Relaxed structures: RbH2SeI

In RbH2SeI, a fraction x of the Se atoms was replaced by S. Every composition used one cell of 10 atoms with 2 of these sites, and the atoms and the lattice relaxed.

RbH2SeI (Pmma), relaxed in r2SCAN+D3(BJ)-ATM:
{"group": "Pmma", "cell": {"a": 9.95, "b": 5.376, "c": 5.988}, "sites": [["H", "4k", 0.25, 0.1981, 0.3782], ["I", "2f", 0.25, 0.5, 0.0069], ["Rb", "2a", 0, 0, 0], ["Se", "2e", 0.25, 0, 0.5502]]}

Rb2H4SeSI2 (Pmm2), relaxed in PBEsol:
{"group": "Pmm2", "cell": {"a": 5.193, "b": 10.058, "c": 6.003}, "sites": [["H", "2e", 0.1913, 0, 0.5685], ["H", "2f", 0.2059, 0.5, 0.4197], ["I", "1c", 0.5, 0, 0.9163], ["I", "1d", 0.5, 0.5, 0.0651], ["Rb", "2g", 0, 0.2478, 0.0182], ["S", "1a", 0, 0, 0.4096], ["Se", "1b", 0, 0.5, 0.5961]]}

Rb2H4SeSI2 (Pmm2), relaxed in r2SCAN+D3(BJ)-ATM:
{"group": "Pmm2", "cell": {"a": 5.274, "b": 9.974, "c": 6.128}, "sites": [["H", "2e", 0.1866, 0, 0.5663], ["H", "2f", 0.2012, 0.5, 0.422], ["I", "1c", 0.5, 0, 0.9274], ["I", "1d", 0.5, 0.5, 0.0544], ["Rb", "2g", 0, 0.2483, 0.0184], ["S", "1a", 0, 0, 0.4142], ["Se", "1b", 0, 0.5, 0.5905]]}

RbH2SI (Pmma), relaxed in PBEsol:
{"group": "Pmma", "cell": {"a": 9.993, "b": 5.133, "c": 6.078}, "sites": [["H", "4k", 0.25, 0.1931, 0.4568], ["I", "2f", 0.25, 0.5, 0.1103], ["Rb", "2a", 0, 0, 0], ["S", "2e", 0.25, 0, 0.6142]]}

RbH2SI (Pmma), relaxed in r2SCAN+D3(BJ)-ATM:
{"group": "Pmma", "cell": {"a": 9.931, "b": 5.209, "c": 6.197}, "sites": [["H", "4k", 0.25, 0.1885, 0.4593], ["I", "2f", 0.25, 0.5, 0.1003], ["Rb", "2a", 0, 0, 0], ["S", "2e", 0.25, 0, 0.61]]}
